Relaxed structures: Fm-3m Pt(111) on Fm-3m ZrB12(110)

17 cells of Pt(111) on 3 of ZrB12(110), with [2-31] along [001]; the film is strained by +2.5% and −1.0% in the plane and −0.9% along its normal. The learned potential PET-MAD placed the film on the substrate, for up to three pairs of terminations. DFT then relaxed up to 6 Å on each side of the interface, with the rest of the substrate held and the rest of the film rigid, and the same atoms of each slab alone.

The interface (B144Pt102Zr12), relaxed in r2SCAN+rVV10:
258
Lattice="0 7.3882 0 -15.6727 0 0 0 0 35.84" pbc="T T F"
B -11.565 2.263 6.545
B -6.341 2.263 6.545
B -1.117 2.263 6.545
B -11.568 5.123 6.543
B -6.344 5.123 6.543
B -1.119 5.123 6.543
B -10.894 3.695 6.797
B -5.67 3.695 6.797
B -0.446 3.695 6.797
B -12.368 0.968 7.098
B -7.144 0.968 7.098
B -1.92 0.968 7.098
B -12.369 6.417 7.102
B -7.145 6.417 7.102
B -1.921 6.417 7.102
B -11.098 0 7.883
B -5.874 0 7.883
B -0.65 0 7.883
B -14.602 0.001 7.995
B -9.378 0.001 7.995
B -4.153 0.001 7.995
Zr -12.932 3.701 8.17
Zr -7.708 3.701 8.17
Zr -2.484 3.701 8.17
B -13.722 1.344 8.486
B -8.498 1.344 8.486
B -3.273 1.344 8.486
B -10.486 3.696 8.523
B -5.262 3.696 8.523
B -0.038 3.696 8.523
B -13.721 6.047 8.488
B -8.497 6.047 8.488
B -3.273 6.047 8.488
B -12.058 1.196 8.813
B -6.834 1.196 8.813
B -1.61 1.196 8.813
B -12.059 6.194 8.818
B -6.834 6.194 8.818
B -1.61 6.194 8.818
B -14.668 2.566 9.404
B -9.444 2.566 9.404
B -4.22 2.566 9.404
B -14.67 4.825 9.407
B -9.446 4.825 9.407
B -4.221 4.825 9.407
B -13.203 0.001 9.566
B -7.979 0.001 9.566
B -2.755 0.001 9.566
B -11.224 2.428 9.587
B -5.999 2.428 9.587
B -0.775 2.428 9.587
B -11.224 4.963 9.589
B -6 4.963 9.589
B -0.775 4.963 9.589
B -13.834 3.695 10.483
B -12.146 3.695 10.474
B -8.609 3.695 10.483
B -6.921 3.695 10.474
B -3.385 3.695 10.483
B -1.697 3.695 10.474
Zr -10.554 0.005 10.612
Zr -5.33 0.005 10.612
Zr -0.106 0.005 10.612
B -13.112 0 11.257
B -7.888 0 11.257
B -2.664 0 11.257
B -14.782 2.42 11.252
B -11.305 2.434 11.34
B -9.557 2.42 11.252
B -6.08 2.434 11.34
B -4.333 2.42 11.252
B -0.856 2.434 11.34
B -14.782 4.969 11.252
B -11.306 4.954 11.342
B -9.558 4.969 11.252
B -6.082 4.954 11.342
B -4.334 4.969 11.252
B -0.857 4.954 11.342
B -6.964 1.227 12.092
B -1.743 1.247 12.131
B -13.959 1.267 12.118
B -12.19 1.257 12.139
B -12.196 6.147 12.143
B -8.746 6.127 12.139
B -6.978 6.13 12.112
B -13.976 6.154 12.101
B -8.739 1.253 12.151
B -3.523 1.256 12.163
B -15.658 3.7 12.219
B -5.148 3.689 12.224
B -3.514 6.126 12.161
B -1.736 6.142 12.152
B -10.411 3.693 12.267
Zr -2.554 3.674 12.799
Zr -13.027 3.721 12.936
Zr -7.816 3.686 12.912
B -14.83 0.026 12.999
B -11.31 0.021 13.018
B -0.848 0.014 12.995
B -9.629 7.368 13.015
B -6.11 7.365 13.001
B -4.421 7.373 12.998
B -7.024 1.249 13.838
B -13.929 6.146 13.845
B -8.786 1.221 13.929
B -1.764 1.226 13.926
B -13.957 1.289 13.887
B -5.045 3.671 13.935
B -0.081 3.728 13.918
B -8.749 6.12 13.948
B -6.996 6.098 13.883
B -12.167 6.166 13.93
B -3.555 1.146 13.98
B -12.203 1.27 13.96
B -10.42 3.691 14.016
B -3.518 6.222 13.993
B -1.725 6.212 13.961
B -6.141 2.4 14.634
B -6.127 4.928 14.738
B -14.806 5.013 14.663
B -13.122 0.008 14.806
B -14.827 2.436 14.769
B -0.879 2.396 14.77
B -7.822 7.38 14.794
B -2.586 0.022 14.918
B -9.661 2.321 14.899
B -4.46 2.265 14.891
B -11.425 2.45 14.919
B -11.298 5.036 14.88
B -9.526 4.959 14.927
B -4.416 5.045 14.855
B -0.826 5.104 14.872
B -3.505 3.664 15.208
B -1.817 3.729 15.242
Zr -15.652 0.057 15.346
Zr -5.3 7.347 15.371
Zr -10.472 7.379 15.35
B -6.947 3.58 15.593
B -14.026 3.806 15.613
B -8.62 3.495 15.665
B -12.348 3.895 15.696
B -5.843 2.228 16.281
B -15.135 5.164 16.306
B -6.028 5.02 16.437
B -13.263 0.009 16.49
B -14.932 2.329 16.462
B -7.732 7.377 16.476
B -2.461 0.12 16.606
B -9.554 2.118 16.608
B -4.066 2.656 16.574
B -1.217 2.851 16.594
B -4.056 4.525 16.631
B -1.244 4.716 16.573
B -8.875 4.898 16.643
B -11.412 5.266 16.606
B -12.083 2.498 16.669
Pt -6.424 0.956 17.848
Pt -0.862 1.23 17.811
Pt -7.378 5.803 17.836
Pt -9.173 0.441 17.904
Pt -13.576 1.583 17.856
Pt -8.261 3.154 17.923
Pt -5.556 3.543 17.895
Pt -15.428 3.815 17.892
Pt -12.726 4.251 17.915
Pt -4.55 6.087 17.868
Pt -14.615 6.44 17.872
Pt -11.795 6.961 17.887
Pt -3.634 1.146 17.96
Pt -1.8 6.141 18.002
Pt -2.667 3.611 18.088
Pt -10.856 2.38 18.266
Pt -10.072 5.068 18.252
Pt -14.989 0.878 20.22
Pt -4.827 0.113 20.271
Pt -2.05 0.482 20.282
Pt -12.248 1.324 20.346
Pt -6.665 2.316 20.255
Pt -3.932 2.715 20.327
Pt -1.117 3.079 20.295
Pt -14.055 3.484 20.259
Pt -5.773 4.918 20.275
Pt -3.005 5.294 20.333
Pt -0.206 5.665 20.281
Pt -13.146 6.106 20.266
Pt -7.575 7.088 20.278
Pt -9.369 1.822 20.425
Pt -11.313 3.98 20.444
Pt -8.488 4.467 20.393
Pt -10.377 6.664 20.381
Pt -15.297 2.48 22.544
Pt -6.051 6.441 22.55
Pt -0.546 7.276 22.547
Pt -13.482 0.326 22.554
Pt -10.686 0.812 22.602
Pt -7.859 1.215 22.591
Pt -5.14 1.661 22.552
Pt -2.382 2.084 22.553
Pt -12.562 2.944 22.59
Pt -9.746 3.416 22.609
Pt -6.965 3.826 22.576
Pt -4.226 4.278 22.573
Pt -1.455 4.678 22.566
Pt -14.376 5.096 22.553
Pt -11.63 5.593 22.589
Pt -8.819 6.03 22.587
Pt -3.304 6.882 22.559
Pt -9.135 0.183 24.793
Pt -6.369 0.618 24.793
Pt -3.603 1.052 24.793
Pt -0.838 1.487 24.793
Pt -13.744 1.921 24.793
Pt -10.979 2.356 24.793
Pt -8.213 2.791 24.793
Pt -5.447 3.225 24.793
Pt -2.681 3.66 24.793
Pt -15.588 4.095 24.793
Pt -12.823 4.529 24.793
Pt -10.057 4.964 24.793
Pt -7.291 5.398 24.793
Pt -4.525 5.833 24.793
Pt -1.759 6.268 24.793
Pt -14.666 6.702 24.793
Pt -11.901 7.137 24.793
Pt -4.846 0.034 27.018
Pt -2.08 0.468 27.018
Pt -14.987 0.903 27.018
Pt -12.221 1.337 27.018
Pt -9.455 1.772 27.018
Pt -6.69 2.207 27.018
Pt -3.924 2.641 27.018
Pt -1.158 3.076 27.018
Pt -14.065 3.51 27.018
Pt -11.299 3.945 27.018
Pt -8.533 4.38 27.018
Pt -5.768 4.814 27.018
Pt -3.002 5.249 27.018
Pt -0.236 5.684 27.018
Pt -13.143 6.118 27.018
Pt -10.377 6.553 27.018
Pt -7.612 6.987 27.018
Pt -13.462 0.321 29.284
Pt -10.696 0.756 29.284
Pt -7.93 1.191 29.284
Pt -5.165 1.625 29.284
Pt -2.399 2.06 29.284
Pt -15.306 2.494 29.284
Pt -12.54 2.929 29.284
Pt -9.774 3.364 29.284
Pt -7.008 3.798 29.284
Pt -4.243 4.233 29.284
Pt -1.477 4.667 29.284
Pt -14.384 5.102 29.284
Pt -11.618 5.537 29.284
Pt -8.852 5.971 29.284
Pt -6.087 6.406 29.284
Pt -3.321 6.84 29.284
Pt -0.555 7.275 29.284

The strained slab of Fm-3m Pt(111) alone (Pt102), relaxed in r2SCAN+rVV10:
102
Lattice="0 7.3882 0 -15.6727 0 0 0 0 25.6" pbc="T T F"
Pt -9.08 0.24 7.244
Pt -6.314 0.675 7.244
Pt -3.548 1.109 7.243
Pt -0.783 1.545 7.243
Pt -13.69 1.979 7.243
Pt -10.924 2.414 7.244
Pt -8.158 2.848 7.244
Pt -5.392 3.282 7.244
Pt -2.626 3.717 7.243
Pt -15.534 4.152 7.243
Pt -12.768 4.587 7.243
Pt -10.002 5.021 7.244
Pt -7.236 5.456 7.244
Pt -4.47 5.89 7.244
Pt -1.705 6.325 7.243
Pt -14.611 6.76 7.243
Pt -11.846 7.194 7.244
Pt -4.813 0.079 9.497
Pt -2.047 0.513 9.497
Pt -14.954 0.948 9.497
Pt -12.188 1.383 9.497
Pt -9.423 1.818 9.497
Pt -6.657 2.252 9.497
Pt -3.89 2.686 9.497
Pt -1.125 3.121 9.497
Pt -14.033 3.556 9.497
Pt -11.267 3.991 9.497
Pt -8.501 4.425 9.497
Pt -5.735 4.859 9.498
Pt -2.969 5.294 9.497
Pt -0.203 5.729 9.497
Pt -13.11 6.163 9.497
Pt -10.345 6.598 9.497
Pt -7.579 7.032 9.497
Pt -13.439 0.358 11.706
Pt -10.674 0.792 11.706
Pt -7.908 1.227 11.706
Pt -5.142 1.661 11.706
Pt -2.376 2.096 11.706
Pt -15.283 2.53 11.706
Pt -12.518 2.965 11.706
Pt -9.752 3.4 11.706
Pt -6.986 3.834 11.706
Pt -4.22 4.269 11.706
Pt -1.454 4.703 11.706
Pt -14.361 5.138 11.706
Pt -11.596 5.573 11.706
Pt -8.83 6.008 11.706
Pt -6.064 6.442 11.706
Pt -3.298 6.876 11.706
Pt -0.532 7.311 11.706
Pt -9.151 0.197 13.913
Pt -6.386 0.632 13.913
Pt -3.62 1.066 13.913
Pt -0.854 1.501 13.913
Pt -13.761 1.936 13.913
Pt -10.995 2.37 13.913
Pt -8.229 2.805 13.913
Pt -5.464 3.239 13.913
Pt -2.698 3.674 13.913
Pt -15.605 4.109 13.913
Pt -12.839 4.543 13.913
Pt -10.073 4.978 13.913
Pt -7.308 5.412 13.913
Pt -4.542 5.847 13.913
Pt -1.776 6.282 13.913
Pt -14.683 6.716 13.913
Pt -11.917 7.151 13.913
Pt -4.862 0.048 16.139
Pt -2.096 0.482 16.139
Pt -15.003 0.917 16.139
Pt -12.238 1.352 16.139
Pt -9.472 1.786 16.139
Pt -6.706 2.221 16.139
Pt -3.94 2.655 16.139
Pt -1.175 3.09 16.139
Pt -14.081 3.525 16.139
Pt -11.316 3.959 16.139
Pt -8.55 4.394 16.139
Pt -5.784 4.828 16.139
Pt -3.018 5.263 16.139
Pt -0.253 5.697 16.139
Pt -13.16 6.132 16.139
Pt -10.394 6.567 16.139
Pt -7.628 7.001 16.139
Pt -13.478 0.335 18.405
Pt -10.713 0.77 18.405
Pt -7.947 1.205 18.405
Pt -5.181 1.639 18.405
Pt -2.415 2.074 18.405
Pt -15.322 2.508 18.405
Pt -12.556 2.943 18.405
Pt -9.791 3.378 18.405
Pt -7.025 3.812 18.405
Pt -4.259 4.247 18.405
Pt -1.493 4.681 18.405
Pt -14.4 5.116 18.405
Pt -11.635 5.551 18.405
Pt -8.869 5.985 18.405
Pt -6.103 6.42 18.405
Pt -3.337 6.854 18.405
Pt -0.572 7.289 18.405

The interface (B144Pt102Zr12), relaxed in r2SCAN+rVV10:
258
Lattice="0 7.3882 0 -15.6727 0 0 0 0 35.84" pbc="T T F"
B -14.717 2.855 6.797
B -9.493 2.855 6.797
B -4.269 2.855 6.797
B -14.716 4.536 6.799
B -9.492 4.536 6.799
B -4.267 4.536 6.799
B -13.484 7.387 6.828
B -8.259 7.387 6.828
B -3.035 7.387 6.828
B -11.03 2.159 6.854
B -5.806 2.159 6.854
B -0.582 2.159 6.854
B -11.032 5.229 6.858
B -5.808 5.229 6.858
B -0.583 5.229 6.858
B -12.104 0.967 7.243
B -6.88 0.967 7.243
B -1.656 0.967 7.243
B -12.105 6.423 7.238
B -6.881 6.423 7.238
B -1.657 6.423 7.238
B -13.887 1.476 7.481
B -8.663 1.476 7.481
B -3.439 1.476 7.481
B -10.799 3.694 7.545
B -5.575 3.694 7.545
B -0.351 3.694 7.545
B -13.885 5.909 7.487
B -8.661 5.909 7.487
B -3.436 5.909 7.487
B -14.698 7.387 8.184
B -9.474 7.387 8.184
B -4.25 7.387 8.184
B -11.178 7.387 8.364
B -5.954 7.387 8.364
B -0.729 7.387 8.364
Zr -13.035 3.698 8.6
Zr -7.81 3.698 8.6
Zr -2.586 3.698 8.6
B -12.155 1.243 9.194
B -6.931 1.243 9.194
B -1.706 1.243 9.194
B -13.915 1.289 9.245
B -8.691 1.289 9.245
B -3.467 1.289 9.245
B -13.915 6.097 9.247
B -12.156 6.145 9.193
B -8.691 6.097 9.247
B -6.932 6.145 9.193
B -3.467 6.097 9.247
B -1.708 6.145 9.193
B -10.552 3.696 9.259
B -5.328 3.696 9.259
B -0.104 3.696 9.259
B -13.075 -0.001 10.099
B -7.851 -0.001 10.099
B -2.626 -0.001 10.099
B -11.337 2.402 10.111
B -6.112 2.402 10.111
B -0.888 2.402 10.111
B -14.791 2.46 10.087
B -9.567 2.46 10.087
B -4.343 2.46 10.087
B -14.793 4.931 10.091
B -9.569 4.931 10.091
B -4.344 4.931 10.091
B -11.339 4.986 10.11
B -6.115 4.986 10.11
B -0.891 4.986 10.11
Zr -10.448 0 10.982
Zr -5.224 0 10.982
Zr 0 0 10.982
B -13.9 3.694 10.982
B -12.221 3.694 10.982
B -8.676 3.694 10.982
B -6.997 3.694 10.982
B -3.452 3.694 10.982
B -1.772 3.694 10.982
B -13.049 0.002 11.776
B -2.623 0.002 11.772
B -7.851 7.387 11.778
B -14.8 2.484 11.889
B -11.352 2.47 11.902
B -9.574 2.479 11.892
B -6.134 2.464 11.898
B -4.356 2.482 11.886
B -0.907 2.465 11.891
B -14.798 4.907 11.889
B -11.35 4.917 11.902
B -9.574 4.904 11.896
B -6.134 4.923 11.896
B -4.355 4.908 11.888
B -0.906 4.931 11.887
B -13.938 1.274 12.645
B -3.504 1.271 12.649
B -13.937 6.117 12.646
B -12.174 1.261 12.686
B -8.736 1.262 12.665
B -6.971 1.26 12.678
B -1.743 1.265 12.669
B -12.172 6.133 12.679
B -8.735 6.122 12.662
B -6.971 6.125 12.676
B -3.502 6.119 12.652
B -1.741 6.13 12.669
B -0.047 3.701 12.846
B -10.478 3.687 12.866
B -5.264 3.695 12.854
B -0.821 0.004 13.439
B -14.801 0.002 13.463
B -11.268 0.003 13.498
B -4.367 0.002 13.471
Zr -13.086 3.703 13.53
Zr -7.839 3.692 13.499
Zr -2.65 3.702 13.494
B -9.593 7.385 13.516
B -6.056 7.385 13.459
B -8.693 1.22 14.433
B -6.931 1.179 14.447
B -3.467 1.235 14.415
B -1.7 1.169 14.439
B -13.907 1.253 14.407
B -13.909 6.139 14.407
B -8.69 6.153 14.427
B -6.929 6.2 14.445
B -3.467 6.16 14.419
B -1.699 6.232 14.442
B -12.143 1.181 14.466
B -12.146 6.207 14.454
B -10.499 3.679 14.628
B -5.291 3.694 14.608
B -0.129 3.706 14.59
B -14.784 2.371 15.33
B -2.631 0.006 15.369
B -11.256 2.264 15.426
B -9.559 2.304 15.389
B -6.037 2.275 15.389
B -4.337 2.336 15.358
B -0.814 2.283 15.372
B -14.776 5.034 15.355
B -11.25 5.108 15.375
B -9.549 5.053 15.367
B -6.039 5.101 15.387
B -4.338 5.063 15.372
B -0.805 5.13 15.38
B -13.089 7.385 15.354
B -7.842 7.38 15.367
Zr -15.611 0.008 15.795
Zr -5.197 7.385 15.834
B -6.929 3.686 15.932
B -1.707 3.714 15.892
B -13.784 3.697 16.013
B -12.12 3.7 15.997
B -8.603 3.66 15.964
B -3.38 3.704 15.97
Zr -10.422 7.371 16.014
Pt -2.61 0.015 17.445
Pt -13.045 7.381 17.42
Pt -7.869 7.352 17.437
Pt -14.393 2.353 17.521
Pt -3.922 2.353 17.536
Pt -1.292 2.381 17.51
Pt -9.103 5.027 17.5
Pt -11.738 2.271 17.599
Pt -9.155 2.279 17.557
Pt -6.514 2.317 17.559
Pt -14.31 5.051 17.558
Pt -11.653 5.109 17.551
Pt -6.478 5.051 17.557
Pt -3.891 5.055 17.575
Pt -1.231 5.06 17.551
Pt -0.032 0.055 18.323
Pt -5.208 0.033 18.412
Pt -11.592 0.414 19.785
Pt -8.026 3.557 19.843
Pt -8.994 0.876 19.891
Pt -5.224 3.716 19.933
Pt -2.381 4.015 19.89
Pt -9.87 5.674 19.931
Pt -3.341 1.461 20.004
Pt -13.424 2.499 20.021
Pt -10.707 3.062 19.958
Pt -15.317 4.637 20.032
Pt -12.585 5.106 20.001
Pt -7.041 6.108 20
Pt -0.505 2.005 20.093
Pt -6.391 1.396 20.168
Pt -4.119 6.09 20.212
Pt -1.571 6.674 20.177
Pt -14.153 7.254 20.244
Pt -9.189 2.357 22.25
Pt -3.693 3.125 22.246
Pt -8.313 4.972 22.224
Pt -7.405 0.164 22.317
Pt -4.633 0.536 22.26
Pt -1.843 0.986 22.312
Pt -14.695 1.464 22.344
Pt -11.91 1.875 22.272
Pt -6.483 2.815 22.322
Pt -0.889 3.595 22.279
Pt -13.776 4.054 22.29
Pt -11.02 4.499 22.274
Pt -5.558 5.342 22.312
Pt -15.604 6.219 22.332
Pt -10.113 7.135 22.259
Pt -2.708 5.686 22.368
Pt -12.788 6.654 22.356
Pt -0.266 0.395 24.524
Pt -13.172 0.83 24.524
Pt -10.407 1.265 24.524
Pt -7.641 1.699 24.524
Pt -4.875 2.134 24.524
Pt -2.109 2.568 24.524
Pt -15.016 3.003 24.524
Pt -12.251 3.438 24.524
Pt -9.485 3.872 24.524
Pt -6.719 4.307 24.524
Pt -3.953 4.741 24.524
Pt -1.188 5.176 24.524
Pt -14.094 5.611 24.524
Pt -11.329 6.045 24.524
Pt -8.563 6.48 24.524
Pt -5.797 6.914 24.524
Pt -3.031 7.349 24.524
Pt -11.649 0.246 26.75
Pt -8.883 0.681 26.75
Pt -6.118 1.115 26.75
Pt -3.352 1.55 26.75
Pt -0.586 1.984 26.75
Pt -13.493 2.419 26.75
Pt -10.727 2.853 26.75
Pt -7.962 3.288 26.75
Pt -5.196 3.723 26.75
Pt -2.43 4.157 26.75
Pt -15.337 4.592 26.75
Pt -12.571 5.027 26.75
Pt -9.805 5.461 26.75
Pt -7.04 5.896 26.75
Pt -4.274 6.33 26.75
Pt -1.508 6.765 26.75
Pt -14.415 7.2 26.75
Pt -7.358 0.099 29.016
Pt -4.593 0.534 29.016
Pt -1.827 0.968 29.016
Pt -14.734 1.403 29.016
Pt -11.968 1.838 29.016
Pt -9.202 2.272 29.016
Pt -6.436 2.707 29.016
Pt -3.671 3.141 29.016
Pt -0.905 3.576 29.016
Pt -13.812 4.01 29.016
Pt -11.046 4.445 29.016
Pt -8.28 4.88 29.016
Pt -5.515 5.314 29.016
Pt -2.749 5.749 29.016
Pt -15.656 6.183 29.016
Pt -12.89 6.618 29.016
Pt -10.124 7.053 29.016

The interface (B144Pt102Zr12), relaxed in r2SCAN+rVV10:
258
Lattice="0 7.3882 0 -15.6727 0 0 0 0 35.84" pbc="T T F"
B -12.447 3.687 6.765
B -7.223 3.687 6.765
B -1.998 3.687 6.765
Zr -10.662 7.382 6.829
Zr -5.438 7.382 6.829
Zr -0.214 7.382 6.829
B -14.091 3.691 6.856
B -8.867 3.691 6.856
B -3.642 3.691 6.856
B -14.971 2.266 7.193
B -9.747 2.266 7.193
B -4.523 2.266 7.193
B -14.971 5.113 7.198
B -9.746 5.113 7.198
B -4.522 5.113 7.198
B -11.402 2.465 7.262
B -6.177 2.465 7.262
B -0.953 2.465 7.262
B -11.403 4.912 7.279
B -6.179 4.912 7.279
B -0.955 4.912 7.279
B -12.907 0 7.355
B -7.683 0 7.355
B -2.459 0 7.355
B -14.069 1.055 8.06
B -8.845 1.055 8.06
B -3.62 1.055 8.06
B -15.447 3.69 8.124
B -10.222 3.69 8.124
B -4.998 3.69 8.124
B -14.067 6.328 8.065
B -8.843 6.328 8.065
B -3.619 6.328 8.065
B -12.289 1.338 8.228
B -7.064 1.338 8.228
B -1.84 1.338 8.228
B -12.285 6.052 8.232
B -7.061 6.052 8.232
B -1.837 6.052 8.232
B -11.401 0.001 9.108
B -6.177 0.001 9.108
B -0.952 0.001 9.108
B -14.922 0.001 9.15
B -9.698 0.001 9.15
B -4.474 0.001 9.15
Zr -13.001 3.704 9.307
Zr -7.777 3.704 9.307
Zr -2.553 3.704 9.307
B -13.962 1.268 9.911
B -8.738 1.268 9.911
B -3.514 1.268 9.911
B -15.614 3.694 9.851
B -10.39 3.694 9.851
B -5.166 3.694 9.851
B -13.96 6.122 9.911
B -8.736 6.122 9.911
B -3.512 6.122 9.911
B -12.21 1.288 9.984
B -6.986 1.288 9.984
B -1.761 1.288 9.984
B -12.209 6.105 9.989
B -6.984 6.105 9.989
B -1.76 6.105 9.989
B -13.088 0.002 10.833
B -7.863 0.002 10.833
B -2.639 0.002 10.833
B -14.783 2.446 10.784
B -9.559 2.446 10.784
B -4.335 2.446 10.784
B -11.326 2.469 10.786
B -6.102 2.469 10.786
B -0.878 2.469 10.786
B -14.782 4.944 10.784
B -11.325 4.921 10.787
B -9.558 4.944 10.784
B -6.101 4.921 10.787
B -4.334 4.944 10.784
B -0.877 4.921 10.787
Zr -10.496 0.001 11.477
Zr -5.317 -0.001 11.496
Zr -0.045 0.001 11.502
B -13.923 3.693 11.725
B -12.225 3.693 11.704
B -8.661 3.689 11.675
B -6.945 3.694 11.713
B -3.409 3.699 11.679
B -1.73 3.698 11.724
B -8.022 0.019 12.516
B -14.798 2.352 12.51
B -0.871 2.364 12.528
B -14.8 5.038 12.508
B -6.012 4.991 12.55
B -0.873 5.032 12.535
B -2.78 0.01 12.573
B -6.012 2.404 12.552
B -11.357 2.471 12.638
B -11.374 4.907 12.65
B -9.563 4.891 12.606
B -12.914 7.386 12.552
B -9.549 2.499 12.653
B -4.237 2.499 12.657
B -4.239 4.908 12.652
B -14.052 1.061 13.33
B -6.897 1.153 13.264
B -15.649 3.696 13.323
B -6.901 6.239 13.252
B -14.053 6.328 13.325
B -1.641 1.078 13.358
B -8.629 6.045 13.444
B -1.651 6.327 13.368
B -5.2 3.706 13.539
B -12.318 1.34 13.553
B -8.603 1.368 13.569
B -10.474 3.697 13.58
B -12.332 6.038 13.57
B -3.371 1.345 13.653
B -3.386 6.067 13.658
Zr -7.689 3.713 14.033
Zr -2.427 3.711 14.044
B -9.613 7.378 14.026
B -11.32 0.005 14.06
Zr -13.195 3.667 14.065
B -4.446 0.026 14.336
B -6.147 0.003 14.388
B -14.806 7.379 14.631
B -0.879 0.02 14.663
B -7.16 1.369 14.935
B -7.144 5.984 14.933
B -13.802 1.394 15.018
B -15.643 3.694 14.981
B -13.755 5.966 15.003
B -1.901 1.451 15.052
B -1.912 5.981 15.058
B -8.844 6.363 15.192
B -10.59 3.712 15.285
B -5.224 3.698 15.276
B -12.046 6.444 15.336
B -8.864 0.892 15.351
B -12.068 0.954 15.352
B -3.606 1.022 15.467
B -3.62 6.444 15.487
B -14.702 4.766 15.85
B -6.512 4.693 15.943
B -0.951 4.767 15.921
B -7.467 7.34 15.922
B -13.476 7.378 15.947
B -2.172 0.01 16.041
B -14.676 2.627 15.959
B -6.456 2.614 15.95
B -1.007 2.71 15.954
B -9.461 4.983 15.997
B -9.542 2.275 16.247
B -11.404 2.373 16.157
B -11.187 5.235 16.222
B -4.672 2.2 16.262
B -4.813 5.242 16.296
Pt -8.072 3.646 17.051
Pt -13.161 2.645 17.63
Pt -6.499 6.125 17.57
Pt -8.631 0.756 17.724
Pt -0.119 1.979 17.749
Pt -1.872 4.029 17.658
Pt -6.012 1.49 17.76
Pt -3 1.453 17.793
Pt -4.548 3.72 17.799
Pt -3.757 6.262 17.827
Pt -1.102 6.817 17.79
Pt -14.926 4.777 17.89
Pt -14.042 7.337 17.937
Pt -11.413 0.419 17.991
Pt -12.29 5.161 17.993
Pt -9.699 5.649 17.961
Pt -10.489 2.914 18.082
Pt -7.926 4.965 19.945
Pt -7.041 0.189 19.961
Pt -4.318 0.645 20.075
Pt -1.53 1.069 20.08
Pt -14.46 1.554 20.149
Pt -8.812 2.371 20.113
Pt -6.128 2.859 20.067
Pt -3.326 3.234 20.115
Pt -0.611 3.689 20.132
Pt -5.22 5.435 20.05
Pt -2.449 5.839 20.124
Pt -13.549 4.136 20.196
Pt -10.716 4.548 20.244
Pt -15.378 6.316 20.176
Pt -12.588 6.752 20.25
Pt -9.783 7.186 20.186
Pt -11.732 1.971 20.253
Pt -7.349 1.776 22.342
Pt -6.445 4.404 22.32
Pt -8.253 6.564 22.333
Pt -5.544 7.022 22.322
Pt -2.794 0.06 22.361
Pt -0.038 0.499 22.376
Pt -12.932 0.939 22.423
Pt -10.114 1.373 22.406
Pt -4.614 2.227 22.366
Pt -1.869 2.654 22.368
Pt -14.78 3.107 22.398
Pt -11.979 3.55 22.413
Pt -9.156 3.962 22.363
Pt -3.716 4.841 22.36
Pt -0.965 5.271 22.38
Pt -13.838 5.713 22.409
Pt -11.027 6.157 22.417
Pt -11.366 0.328 24.593
Pt -8.6 0.763 24.593
Pt -5.834 1.198 24.593
Pt -3.069 1.632 24.593
Pt -0.303 2.067 24.593
Pt -13.21 2.501 24.593
Pt -10.444 2.936 24.593
Pt -7.678 3.37 24.593
Pt -4.912 3.805 24.593
Pt -2.147 4.24 24.593
Pt -15.053 4.674 24.593
Pt -12.288 5.109 24.593
Pt -9.522 5.543 24.593
Pt -6.756 5.978 24.593
Pt -3.99 6.413 24.593
Pt -1.225 6.847 24.593
Pt -14.132 7.282 24.593
Pt -7.077 0.179 26.819
Pt -4.311 0.613 26.819
Pt -1.545 1.048 26.819
Pt -14.452 1.483 26.819
Pt -11.686 1.917 26.819
Pt -8.921 2.352 26.819
Pt -6.155 2.786 26.819
Pt -3.389 3.221 26.819
Pt -0.623 3.656 26.819
Pt -13.53 4.09 26.819
Pt -10.764 4.525 26.819
Pt -7.999 4.959 26.819
Pt -5.233 5.394 26.819
Pt -2.467 5.829 26.819
Pt -15.374 6.263 26.819
Pt -12.608 6.698 26.819
Pt -9.842 7.132 26.819
Pt -2.786 0.032 29.085
Pt -0.02 0.467 29.085
Pt -12.927 0.901 29.085
Pt -10.161 1.336 29.085
Pt -7.396 1.77 29.085
Pt -4.63 2.205 29.085
Pt -1.864 2.639 29.085
Pt -14.771 3.074 29.085
Pt -12.005 3.509 29.085
Pt -9.239 3.943 29.085
Pt -6.474 4.378 29.085
Pt -3.708 4.812 29.085
Pt -0.942 5.247 29.085
Pt -13.849 5.682 29.085
Pt -11.083 6.116 29.085
Pt -8.317 6.551 29.085
Pt -5.552 6.986 29.085
